Relaxed surfaces of SnGe2 (P-3m1)

Miller indices refer to the conventional cell with roughly a = 4.2 Å, c = 10.4 Å. A slab's termination, or an adsorbate's site, needn't be the most stable one. Unless it was free, the lattice is the bulk crystal's, which may come from another functional.

A (01-11) slab (40 Ge and 20 Sn atoms), relaxed in r2SCAN with the first 28 atoms held:
60
Lattice="8.4687 0 0 -2.1172 11.0124 0 0 0 30.6837" pbc="T T F"
Ge 0 6.182 11.708
Ge 4.234 6.182 11.708
Ge 2.117 1.679 12.002
Ge 6.352 1.679 12.002
Sn 0 10.185 12.887
Sn 4.234 10.185 12.887
Sn 2.117 5.712 13.17
Sn 6.352 5.712 13.17
Ge 2.117 3.205 14.056
Ge 6.352 3.205 14.056
Ge 2.117 9.715 14.349
Ge 6.352 9.715 14.349
Ge 2.117 7.403 15.166
Ge 6.352 7.403 15.166
Ge 0 2.9 15.46
Ge 4.234 2.9 15.46
Sn 0 0.394 16.345
Sn 4.234 0.394 16.345
Sn 0 6.933 16.628
Sn 4.234 6.933 16.628
Ge 0 4.426 17.513
Ge 4.234 4.426 17.513
Ge 0 10.936 17.807
Ge 4.234 10.936 17.807
Ge 0 8.624 18.624
Ge 4.234 8.624 18.624
Ge 2.117 4.121 18.917
Ge 6.352 4.121 18.917
Ge 2.062 1.677 7.206
Ge 7.131 6.663 7.266
Ge 1.102 6.52 7.934
Ge 6.355 1.743 8.048
Ge 2.077 4.242 8.098
Ge 6.327 4.304 8.181
Ge 0.118 0.61 8.564
Ge 4.079 0.686 8.574
Sn 6.405 8.782 9.167
Sn 2.086 8.896 9.229
Sn 4.174 4.463 9.699
Sn -0.029 4.411 9.781
Ge 0.017 1.928 10.719
Ge 4.232 2.007 10.708
Ge -0.004 8.518 10.844
Ge 4.255 8.494 10.762
Sn 2.073 1.568 19.887
Sn 6.365 1.591 19.944
Sn 6.355 8.219 20.105
Sn 2.124 8.267 20.088
Ge 2.092 5.725 20.802
Ge 6.333 5.673 20.851
Ge 4.204 1.148 21.485
Ge 0.017 1.261 21.573
Ge -0.001 5.528 22.206
Ge 4.221 5.748 22.248
Ge 2.175 9.724 22.334
Ge 6.148 9.779 22.298
Sn 3.253 3.316 22.844
Sn -0.087 8.39 22.852
Sn 0.397 3.131 23.663
Sn 4.188 8.396 23.664

A (01-11) slab (40 Ge and 20 Sn atoms), relaxed in r2SCAN:
60
Lattice="8.4687 0 0 -2.1172 11.0124 0 0 0 31.2857" pbc="T T F"
Sn 6.994 3.222 6.684
Sn 1.586 3.265 6.66
Ge 1.363 7.104 7.996
Ge 6.438 1.421 8.536
Ge 2.076 1.477 8.523
Ge -1.003 6.895 8.774
Ge 6.385 4.676 8.92
Ge 2.019 4.761 8.919
Ge 0.034 0.517 9.62
Ge 4.23 0.581 9.554
Sn 2.001 8.851 10.044
Sn 6.39 8.895 10.229
Sn 4.193 4.501 10.427
Sn 0.01 4.441 10.606
Ge 4.203 2.07 11.582
Ge 4.156 8.479 11.578
Ge -0.055 1.998 11.663
Ge 0.026 8.561 11.781
Ge 0.017 6.224 12.545
Ge 4.214 6.186 12.477
Ge 2.093 1.721 12.961
Ge 6.292 1.684 12.967
Sn 4.182 10.14 13.677
Sn -0.025 10.22 13.794
Sn 2.113 5.727 14.021
Sn 6.342 5.731 13.985
Ge 2.104 3.232 14.946
Ge 6.335 3.226 14.937
Ge 2.099 9.722 15.228
Ge 6.301 9.716 15.202
Ge 2.055 7.424 16.03
Ge 6.339 7.406 16.022
Ge -0.013 2.886 16.305
Ge 4.218 2.888 16.299
Sn -0.004 0.375 17.242
Sn 4.227 0.399 17.244
Sn 4.187 6.936 17.441
Sn -0.033 6.971 17.569
Ge -0.021 4.413 18.291
Ge 4.178 4.423 18.261
Ge 4.227 10.919 18.707
Ge 0.008 10.932 18.765
Ge 4.215 8.579 19.469
Ge 2.094 4.022 19.646
Ge 6.297 4.151 19.586
Ge -0.038 8.64 19.664
Sn 6.358 1.705 20.632
Sn 2.085 1.6 20.815
Sn 2.154 8.12 21.083
Sn 6.24 8.362 21.135
Ge 6.345 5.676 21.6
Ge 2.143 5.443 21.711
Ge -0.098 1.38 22.318
Ge 4.283 1.414 22.314
Ge 3.236 10.192 22.467
Ge -0.091 4.677 22.699
Ge 4.36 4.656 22.722
Ge 5.603 10.046 23.2
Sn 4.904 2.848 24.573
Sn -0.511 2.88 24.57

A (0001) slab (16 Ge and 8 Sn atoms), relaxed in r2SCAN with the first 12 atoms held:
24
Lattice="4.2344 0 0 0 7.3341 0 0 0 32.3895" pbc="T T F"
Ge 0 0 11.484
Ge 2.117 3.667 11.484
Ge 0 0 13.935
Ge 2.117 3.667 13.935
Sn 2.117 1.222 14.866
Sn 0 4.889 14.866
Ge 2.117 1.222 17.524
Ge 0 4.889 17.524
Ge 0 2.445 18.279
Ge 2.117 6.112 18.279
Sn 0 2.445 20.938
Sn 2.117 6.112 20.938
Ge 0 4.606 6.768
Ge 2.117 0.804 7.749
Ge 2.118 5.654 7.802
Ge 0 2.217 7.887
Sn 2.117 6.136 10.491
Sn 0 2.431 10.557
Ge 2.117 3.67 21.849
Ge 0 7.31 21.976
Ge 2.118 3.927 24.291
Ge 0 0.708 24.441
Sn 0.001 5.46 24.57
Sn 2.118 1.658 25.776

A (10-11) slab (20 Ge and 10 Sn atoms), relaxed in r2SCAN:
30
Lattice="4.2344 0 0 2.1172 11.0124 0 0 0 29.0123" pbc="T T F"
Ge 4.231 3.536 6.729
Ge 4.232 10.71 7.047
Sn 2.116 7.332 7.745
Sn 2.115 2.29 7.816
Ge 4.234 5.756 7.812
Ge 2.115 9.961 8.252
Ge 2.116 2.515 10.486
Sn 4.235 6.143 10.545
Ge 2.117 9.716 10.742
Ge 2.118 4.795 11.387
Sn 4.233 1.267 11.45
Ge 4.234 8.618 11.583
Sn 2.118 4.897 14.039
Ge 4.233 1.305 14.096
Ge 4.234 8.509 14.082
Ge 4.235 3.602 14.916
Ge 2.117 7.411 14.93
Sn 2.116 0.01 14.974
Ge 2.117 7.302 17.429
Ge 2.116 0.111 17.625
Sn 4.236 3.64 17.562
Ge 4.235 6.204 18.27
Ge 2.119 2.392 18.526
Sn 2.117 9.776 18.468
Ge 4.237 5.958 20.76
Sn 2.12 2.617 21.197
Ge 2.117 10.163 21.2
Sn 4.235 8.587 21.268
Ge 2.12 5.209 21.965
Ge 4.238 1.371 22.283

A (10-14) slab (20 Ge and 10 Sn atoms), relaxed in r2SCAN:
30
Lattice="4.2344 0 0 0 17.9718 0 0 0 22.8733" pbc="T T F"
Ge 0 3.471 6.618
Ge 2.117 17.757 6.711
Ge 2.117 11.022 7.213
Sn 2.117 4.756 7.598
Sn 0 16.379 7.573
Ge 0 9.973 8.058
Ge 2.117 0.672 9.072
Sn 0 2.381 9.124
Sn 2.117 12.795 9.231
Ge 0 14.38 9.29
Ge 0 7.979 9.437
Ge 2.117 6.635 9.482
Ge 0 3.816 11.386
Ge 0 15.644 11.41
Sn 2.117 17.247 11.371
Ge 2.117 5.191 11.487
Sn 0 9.732 11.502
Ge 2.117 11.335 11.463
Ge 2.117 1.027 13.436
Ge 0 2.371 13.392
Ge 2.117 12.599 13.583
Sn 0 14.183 13.642
Sn 2.117 6.625 13.749
Ge 0 8.335 13.801
Ge 2.117 17.005 14.815
Sn 0 4.25 15.275
Sn 2.117 10.599 15.3
Ge 0 15.956 15.66
Ge 0 9.221 16.162
Ge 2.117 5.536 16.255

A (10-10) slab (16 Ge and 8 Sn atoms), relaxed in r2SCAN with the first 10 atoms held:
24
Lattice="4.2344 0 0 0 10.384 0 0 0 28.9483" pbc="T T F"
Ge 0 3.966 12.029
Ge 0 6.418 12.029
Ge 2.117 0.378 13.252
Sn 2.117 3.036 13.252
Sn 0 7.348 14.474
Ge 0 10.006 14.474
Ge 2.117 3.966 15.696
Ge 2.117 6.418 15.696
Ge 0 0.378 16.919
Sn 0 3.036 16.919
Ge 2.117 4.089 7.806
Sn 0 8.324 8.101
Ge 2.117 6.649 8.254
Sn 0 3.271 9.387
Ge 0 0.41 9.675
Sn 2.117 7.42 10.83
Ge 2.117 10.08 10.897
Ge 2.117 9.931 17.984
Sn 2.117 7.247 18.157
Ge 0 4.047 19.569
Ge 0 6.736 19.657
Sn 2.117 2.515 20.224
Ge 2.117 10.17 20.467
Ge 0 8.93 21.411

A (01-13) slab (40 Ge and 20 Sn atoms), relaxed in r2SCAN:
60
Lattice="8.4687 0 0 -2.1172 15.1279 0 0 0 26.6452" pbc="T T F"
Ge -0.011 2.926 7.484
Ge 4.25 2.886 7.472
Ge 2.915 11.448 7.746
Sn 4.25 5.527 7.804
Sn 0.006 5.565 7.832
Ge 5.522 11.455 7.786
Ge 2.145 6.946 8.571
Ge 6.345 6.962 8.585
Sn 2.125 2.99 9.187
Sn 6.348 3.018 9.22
Ge 2.241 13.143 9.356
Ge 6.221 13.13 9.387
Sn 2.202 9.492 9.477
Sn 6.286 9.509 9.496
Ge 0.009 13.996 10.241
Ge 4.221 14.207 10.39
Ge 2.124 5.321 10.513
Ge 6.343 5.351 10.528
Ge 0.015 9.693 10.972
Ge 2.118 1.23 11.217
Ge 4.235 9.599 11.152
Ge 6.346 1.371 11.34
Sn 0.006 5.639 12.037
Sn 4.227 5.63 12.062
Sn 0.036 12.066 12.116
Sn 4.194 12.07 12.105
Ge 0.037 1.587 12.655
Ge 4.195 1.568 12.665
Ge 0.002 8.122 12.876
Ge 4.236 8.064 13.027
Ge 6.35 12.403 13.568
Ge 2.116 12.345 13.72
Ge 0.04 3.771 13.931
Ge 4.197 3.753 13.94
Sn 2.081 8.401 14.48
Sn 6.392 8.398 14.491
Sn 6.359 14.837 14.533
Sn 2.111 14.828 14.559
Ge 6.357 3.969 15.255
Ge 2.116 4.11 15.378
Ge 6.351 10.868 15.444
Ge 2.102 10.775 15.624
Ge 2.111 0.019 16.083
Ge 4.243 15.117 16.067
Ge 6.365 6.26 16.205
Ge 2.108 6.471 16.355
Sn -0.084 10.975 17.119
Sn 4.3 10.959 17.099
Ge -0.123 7.325 17.24
Ge 4.365 7.337 17.209
Sn 2.11 2.349 17.408
Sn 6.355 2.321 17.375
Ge -0.028 13.522 18.025
Ge 4.241 13.505 18.011
Ge -0.797 9.019 18.85
Ge 5.064 9.012 18.809
Sn 2.112 14.902 18.763
Sn 6.336 14.941 18.791
Ge 4.245 2.413 19.111
Ge -0.016 2.454 19.123

A (10-13) slab (20 Ge and 10 Sn atoms), relaxed in r2SCAN:
30
Lattice="4.2344 0 0 2.1172 15.1279 0 0 0 26.1311" pbc="T T F"
Ge 4.234 3.033 6.582
Sn 2.117 1.858 7.649
Ge 2.117 11.603 7.938
Sn 2.117 6.123 8.471
Ge 4.234 4.426 8.679
Ge 4.234 10.678 8.944
Ge 2.117 0.085 9.595
Sn 2.117 13.624 9.714
Ge 4.234 8.911 10.601
Ge 2.117 7.556 10.758
Sn 4.234 3.359 11.145
Ge 2.117 1.777 11.379
Ge 2.117 12.553 12.148
Sn 4.234 10.983 12.338
Ge 2.117 6.469 12.989
Ge 4.234 5.119 13.142
Sn 2.117 0.606 13.794
Ge 2.117 14.164 13.983
Ge 4.234 9.811 14.753
Sn 2.117 8.23 14.986
Ge 4.234 4.032 15.373
Ge 2.117 2.678 15.53
Sn 2.117 13.093 16.417
Ge 4.234 11.503 16.536
Ge 2.117 0.91 17.187
Ge 2.117 7.163 17.452
Sn 4.234 5.466 17.66
Ge 2.117 15.114 18.193
Sn 4.234 9.731 18.482
Ge 2.117 8.556 19.549

A (11-23) slab (24 Ge and 12 Sn atoms), relaxed in r2SCAN:
36
Lattice="7.3341 0 0 3.6671 12.1725 0 0 0 24.7226" pbc="T T F"
Ge 4.584 4.596 8.132
Sn 5.913 8.785 8.058
Sn 2.44 2.944 8.248
Ge 3.871 6.959 8.221
Ge 3.298 0.424 8.471
Ge 7.016 3.668 8.678
Ge 4.92 11.156 8.784
Ge 9.479 11.551 8.775
Sn 8.586 7.595 9.007
Sn 6.155 1.626 10.245
Ge 7.391 5.554 10.236
Ge 8.674 9.834 10.455
Ge 3.602 2.2 10.715
Sn 4.855 6.188 10.73
Ge 6.166 10.106 10.847
Ge 3.64 4.26 12.116
Sn 2.423 0.306 12.154
Ge 4.827 8.446 12.161
Ge 7.361 1.284 12.607
Sn 8.578 5.238 12.569
Ge 9.841 9.271 12.562
Ge 8.502 7.611 13.876
Ge 7.399 3.344 14.008
Sn 9.814 11.529 13.992
Ge 5.995 7.883 14.268
Sn 4.846 3.918 14.477
Ge 7.277 12.163 14.486
Sn 6.082 10.121 15.715
Ge 5.189 6.166 15.948
Ge 2.415 6.561 15.939
Ge 3.986 1.876 16.045
Ge 7.703 5.12 16.252
Sn 1.227 2.6 16.474
Ge 3.463 10.757 16.502
Ge 6.417 0.948 16.591
Sn 8.755 8.931 16.664

A (11-21) slab (40 Ge and 20 Sn atoms), relaxed in r2SCAN:
60
Lattice="11.2141 0 0 -4.7966 13.8619 0 0 0 25.1422" pbc="T T F"
Ge 3.759 0.292 7.204
Sn 3.727 10.776 7.9
Ge 5.37 1.955 8.001
Ge 8.68 5.477 8.294
Ge 10.709 1.017 8.407
Sn 6.103 4.517 8.363
Ge 1.882 4.661 8.59
Ge -0.265 12.064 8.845
Sn 2.168 1.927 8.876
Ge 5.501 12.482 8.994
Ge 8.396 7.795 9.259
Sn -0.664 9.394 9.281
Ge 4.009 5.581 9.55
Ge 2.121 12.191 9.622
Sn 4.224 8.313 9.722
Sn 6.948 0.976 9.916
Ge 9.407 1.91 10.383
Ge 9.187 4.467 10.584
Ge 6.679 8.87 10.622
Ge 6.818 11.369 10.729
Sn 0.523 5.29 10.846
Sn -1.87 12.156 11.048
Ge 2.915 0.965 11.218
Ge 0.51 7.968 11.255
Ge 5.163 1.814 11.741
Sn 5.141 4.491 11.828
Ge 2.774 8.69 11.905
Sn 2.753 11.328 12.033
Ge 7.645 5.262 12.428
Ge 5.245 12.186 12.528
Ge 9.989 0.846 12.614
Ge 7.589 7.77 12.714
Sn 1.266 1.704 13.11
Ge 1.246 4.342 13.238
Sn -1.122 8.541 13.314
Ge -1.143 11.218 13.401
Ge 3.51 5.064 13.887
Ge 1.105 12.067 13.925
Sn 5.89 0.876 14.094
Sn 3.496 7.742 14.296
Ge 8.416 1.663 14.414
Ge 8.554 4.162 14.521
Ge 6.047 8.565 14.558
Ge 5.826 11.122 14.759
Sn -2.929 12.056 15.226
Sn -0.204 4.719 15.421
Ge 1.898 0.841 15.52
Ge 0.01 7.451 15.592
Sn 4.683 3.638 15.861
Ge 6.837 5.237 15.883
Ge 9.733 0.55 16.148
Ge 4.284 0.968 16.297
Sn 1.852 11.105 16.266
Ge 2.137 8.371 16.552
Ge 4.524 12.015 16.735
Ge 6.553 7.555 16.848
Sn -2.084 8.515 16.779
Ge -1.351 11.077 17.141
Sn 0.293 2.256 17.243
Ge 0.26 12.74 17.938

A (01-12) slab (60 Ge and 30 Sn atoms), relaxed in r2SCAN:
90
Lattice="12.7031 0 0 0 12.7128 0 0 0 30.8376" pbc="T T F"
Sn 0.045 6.005 6.595
Ge 0.051 0.17 7.021
Ge 0.049 2.935 6.958
Ge 1.332 7.222 8.694
Ge 11.4 7.227 8.659
Sn 1.669 3.181 9.044
Sn 11.077 3.179 9.001
Ge 1.319 11.971 9.044
Ge 11.435 11.977 9.011
Ge 6.353 5.662 9.762
Sn 10.744 9.524 9.916
Sn 1.986 9.513 9.964
Ge 10.557 5.481 10.139
Ge 2.15 5.486 10.199
Ge 6.359 0.424 10.473
Ge 10.654 1.057 10.523
Sn 6.364 8.283 10.483
Ge 2.069 1.052 10.568
Ge 4.185 9.394 11.529
Ge 8.547 9.426 11.482
Sn 4.392 5.369 11.607
Sn 8.34 5.359 11.581
Ge 4.326 1.201 11.74
Ge 8.402 1.228 11.695
Sn 12.683 5.17 11.702
Ge 12.695 9.442 11.69
Ge 12.695 1.168 11.969
Sn 8.43 11.602 13.041
Ge 12.673 7.448 13.099
Ge 8.559 7.516 13.089
Sn 4.276 11.566 13.088
Ge 4.246 3.215 13.219
Ge 8.487 3.211 13.217
Ge 4.173 7.502 13.158
Sn 12.692 11.569 13.227
Ge 12.679 3.153 13.417
Ge 6.374 3.23 14.601
Sn 6.399 7.466 14.613
Ge 2.145 3.247 14.661
Ge 10.538 3.232 14.734
Sn 2.045 7.416 14.693
Sn 10.608 7.428 14.725
Ge 6.376 11.526 14.669
Ge 2.149 11.56 14.684
Ge 10.527 11.579 14.676
Sn 2.189 1.046 16.144
Sn 6.33 1.034 16.112
Ge 6.399 5.231 16.104
Sn 10.539 0.997 16.225
Ge 2.089 5.215 16.177
Ge 10.564 5.232 16.237
Ge 2.086 9.615 16.154
Ge 6.411 9.596 16.162
Ge 10.561 9.649 16.168
Ge 4.259 5.309 17.421
Ge 12.692 5.247 17.618
Ge 8.45 5.251 17.621
Sn 4.245 9.607 17.61
Ge 8.378 0.946 17.748
Ge 0.061 0.96 17.679
Ge 4.264 1.014 17.739
Sn 12.661 9.609 17.749
Sn 8.508 9.573 17.796
Ge 4.243 7.294 18.869
Sn 4.255 3.292 19.136
Ge 8.535 7.234 19.142
Ge 12.611 7.262 19.098
Ge 4.243 11.733 19.147
Sn 12.546 3.093 19.231
Sn 8.598 3.103 19.256
Ge 0.049 11.781 19.308
Ge 8.39 11.749 19.356
Ge 2.166 7.41 20.269
Ge 6.283 7.406 20.315
Sn 10.573 0.18 20.354
Ge 10.578 8.038 20.364
Ge 2.085 2.976 20.638
Ge 6.38 2.981 20.699
Sn 2.249 11.662 20.874
Sn 6.194 11.651 20.922
Ge 10.585 2.8 21.076
Sn 2.566 5.281 21.793
Sn 5.86 5.283 21.836
Ge 2.916 9.204 21.793
Ge 5.503 9.198 21.827
Ge 2.902 1.24 22.144
Ge 5.538 1.235 22.179
Ge 4.183 8.292 23.817
Ge 4.185 5.527 23.879
Sn 4.189 2.457 24.242
